Relaxed point defects in TaAsO5 (Pca21)

Each is one defect in a periodic cell, named by the atoms that it adds and removes. Nearby atoms may have rearranged, and its site needn't be the most stable one. Unless it was free, the lattice is the bulk crystal's, which may come from another functional.

One O vacancy (As16O79Ta16), relaxed in r2SCAN:
111
Lattice="0 10.7566 0 0 0 11.6628 13.45 10.7566 11.6628" pbc="T T T"
O 1.897 2.584 3.138
O 1.827 7.895 3.076
As 1.505 7.931 4.717
As 1.27 2.788 4.766
O 0.299 9.042 5.014
O 0.895 1.097 5.073
O 1.012 6.376 5.13
O 2.901 8.344 5.541
O 2.793 2.907 5.628
Ta 6.103 5.429 5.821
Ta 6.096 10.837 5.81
O 5.307 14.586 6.428
O 5.322 9.221 6.469
O 4.726 11.894 6.542
O 4.742 6.523 6.565
Ta 3.971 8.129 7.218
Ta 3.915 13.501 7.172
O 0.53 5.006 7.386
O 0.5 10.456 7.455
O 7.123 11.116 7.516
O 7.174 16.419 7.485
O 3.131 4.408 7.977
O 2.335 7.051 7.962
O 9.024 9.17 7.988
O 3.081 9.75 7.968
O 9.156 14.53 7.951
O 2.378 12.417 8.063
As 1.896 5.472 8.276
As 1.88 10.849 8.329
As 8.538 10.751 8.317
As 8.607 16.073 8.288
O 4.897 7.915 8.923
O 4.912 13.319 8.9
O 1.503 5.252 9.892
O 1.504 10.618 9.948
O 8.273 16.225 9.928
O 8.291 10.918 9.959
As 5.204 13.313 10.547
As 5.263 7.941 10.56
As 11.964 13.572 10.562
As 11.967 18.95 10.609
O 6.458 9.074 10.807
O 5.755 11.778 10.949
O 6.393 14.45 10.881
O 12.452 15.122 10.938
O 5.751 6.4 10.967
O 12.427 20.498 11.026
O 3.865 8.368 11.387
O 10.547 13.176 11.368
O 3.803 13.682 11.38
O 10.607 18.464 11.467
Ta 0.61 5.43 11.624
Ta 7.333 16.049 11.639
Ta 7.317 10.703 11.661
Ta 0.605 10.817 11.678
O 1.385 3.854 12.319
O 1.982 6.527 12.347
O 8.155 6.887 12.313
O 1.406 9.208 12.303
O 8.127 12.282 12.333
O 8.691 9.584 12.378
O 1.951 11.905 12.417
O 8.702 14.973 12.38
Ta 2.773 8.114 13.027
Ta 9.496 13.384 13.047
Ta 2.743 2.747 13.105
Ta 9.472 8.004 13.073
O 12.946 16.511 13.247
O 6.295 5.087 13.328
O 6.237 10.413 13.294
O 13.006 11.047 13.36
O 3.678 4.395 13.739
O 4.374 7.049 13.792
O 11.073 9.09 13.819
O 3.629 9.754 13.799
O 10.402 11.765 13.771
O 4.381 12.417 13.787
O 11.103 14.485 13.786
O 10.366 17.151 13.965
As 4.873 5.487 14.12
As 11.579 10.645 14.146
As 4.838 10.85 14.122
As 11.595 16.044 14.126
O 8.512 8.223 14.766
O 8.56 13.577 14.754
O 12.11 16.078 15.744
O 5.173 5.305 15.761
O 5.197 10.665 15.753
O 11.862 10.812 15.79
As 8.191 8.222 16.414
As 8.213 13.599 16.394
O 7.021 7.082 16.72
O 7.041 12.459 16.712
O 7.709 9.77 16.815
O 7.714 15.146 16.767
O 9.611 7.862 17.234
O 9.638 13.228 17.2
Ta 12.926 10.74 17.438
Ta 12.796 16.263 17.55
O 12.045 12.291 18.127
O 11.582 14.972 18.183
O 12.02 17.756 18.166
O 11.495 9.646 18.266
Ta 10.71 13.401 18.863
Ta 10.597 18.937 18.939
O 9.765 11.797 19.576
O 9.775 17.201 19.597
O 11.643 13.555 20.576
O 11.536 19.014 20.644
O 13.184 17.831 22.442
O 13.138 12.437 22.545
